Relaxed structures: F-43m TiPtGe(100) on Fm-3m SrS(100)

2 cells of TiPtGe(100) on 2 of SrS(100), with [001] along [001]; the film is strained by +1.5% and +1.5% in the plane and −1.6% along its normal. The learned potential PET-MAD placed the film on the substrate, for up to three pairs of terminations. DFT then relaxed up to 6 Å on each side of the interface, with the rest of the substrate held and the rest of the film rigid, and the same atoms of each slab alone.

The interface (16 Ge, 16 Pt, 12 S, 12 Sr and 16 Ti atoms), relaxed in r2SCAN+rVV10:
72
Lattice="4.2603 4.2603 0 -4.2603 4.2603 0 0 0 53.76" pbc="T T F"
S 0.004 0.003 7.181
Sr -2.126 2.133 7.227
S 0.004 4.264 7.181
Sr -2.126 6.393 7.227
S -2.127 2.134 10.184
S 2.133 2.134 10.184
Sr -4.255 4.264 10.168
Sr 0.005 4.264 10.168
S 0 0 13.191
Sr -2.13 2.13 13.191
Sr 2.13 2.13 13.191
S 0 4.26 13.191
Sr 0 0 16.203
S -2.13 2.13 16.203
S 2.13 2.13 16.203
Sr 0 4.26 16.203
Sr -2.109 2.127 19.223
Sr 2.102 2.126 19.223
S -0.004 4.275 19.182
S -0.004 8.498 19.182
Sr -0.007 4.398 22.139
Sr -0.007 8.37 22.139
S -2.079 2.124 22.311
S 2.063 2.124 22.312
Pt -0.013 2.123 24.086
Ti -1.98 6.383 25.108
Ti 1.957 6.383 25.109
Ge -0.011 4.387 25.233
Ge -0.011 8.379 25.233
Pt -2.141 4.253 26.654
Pt 2.119 4.253 26.654
Ge 2.12 2.123 28.082
Ti 4.249 4.249 28.1
Ti -0.011 4.257 28.1
Ge 2.118 6.383 28.082
Pt -0.011 2.123 29.544
Pt -0.011 6.383 29.544
Ti 2.119 2.123 31.005
Ge -0.011 4.253 31.005
Ge 4.249 4.253 31.005
Ti 2.119 6.383 31.005
Pt -2.141 4.253 32.466
Pt 2.119 4.253 32.466
Ge 2.119 2.123 33.927
Ti -0.011 4.253 33.927
Ti 4.249 4.253 33.927
Ge 2.119 6.383 33.927
Pt -0.011 2.123 35.389
Pt -0.011 6.383 35.389
Ti 2.119 2.123 36.85
Ge -0.011 4.253 36.85
Ge 4.249 4.253 36.85
Ti 2.119 6.383 36.85
Pt -2.141 4.253 38.311
Pt 2.119 4.253 38.311
Ge 2.119 2.123 39.773
Ti -0.011 4.253 39.773
Ti 4.249 4.253 39.773
Ge 2.119 6.383 39.773
Pt -0.011 2.123 41.234
Pt -0.011 6.383 41.234
Ti 2.113 2.126 42.699
Ge -0.008 4.254 42.67
Ti 2.13 6.387 42.697
Ge -0.008 8.511 42.67
Pt -2.14 4.257 44.114
Pt 2.119 4.257 44.115
Ti -0.008 0.193 45.549
Ti -0.009 4.058 45.551
Ge -2.009 2.127 45.665
Ge 1.996 2.127 45.671
Pt -0.006 6.389 46.61

The strained slab of F-43m TiPtGe(100) alone (16 Ge, 16 Pt and 16 Ti atoms), relaxed in r2SCAN+rVV10:
48
Lattice="4.2603 4.2603 0 -4.2603 4.2603 0 0 0 35.84" pbc="T T F"
Pt -0.014 2.123 6.66
Ge -0.014 4.406 7.645
Ge -0.013 8.362 7.645
Ti -1.985 6.386 7.746
Ti 1.958 6.385 7.746
Pt -2.144 4.255 9.205
Pt 2.116 4.255 9.205
Ge 2.119 2.125 10.634
Ti 4.247 4.25 10.624
Ti -0.014 4.262 10.623
Ge 2.115 6.385 10.634
Pt -0.013 2.126 12.078
Pt -0.013 6.387 12.078
Ti 2.117 2.126 13.54
Ge -0.013 4.257 13.54
Ge 4.247 4.257 13.54
Ti 2.117 6.387 13.54
Pt -2.143 4.257 15.001
Pt 2.117 4.257 15.001
Ge 2.117 2.126 16.462
Ti -0.013 4.257 16.462
Ti 4.247 4.257 16.462
Ge 2.117 6.387 16.462
Pt -0.013 2.126 17.923
Pt -0.013 6.387 17.923
Ti 2.117 2.126 19.385
Ge -0.013 4.257 19.385
Ge 4.247 4.257 19.385
Ti 2.117 6.387 19.385
Pt -2.143 4.257 20.846
Pt 2.117 4.257 20.846
Ge 2.117 2.126 22.307
Ti -0.013 4.257 22.307
Ti 4.247 4.257 22.307
Ge 2.117 6.387 22.307
Pt -0.013 2.126 23.769
Pt -0.013 6.387 23.769
Ti 2.111 2.13 25.234
Ge -0.01 4.258 25.205
Ge 4.25 4.254 25.204
Ti 2.128 6.39 25.231
Pt -2.142 4.26 26.649
Pt 2.117 4.26 26.65
Ti -0.01 0.196 28.084
Ti -0.011 4.061 28.086
Ge -2.011 2.13 28.2
Ge 1.994 2.131 28.206
Pt -0.008 6.392 29.145
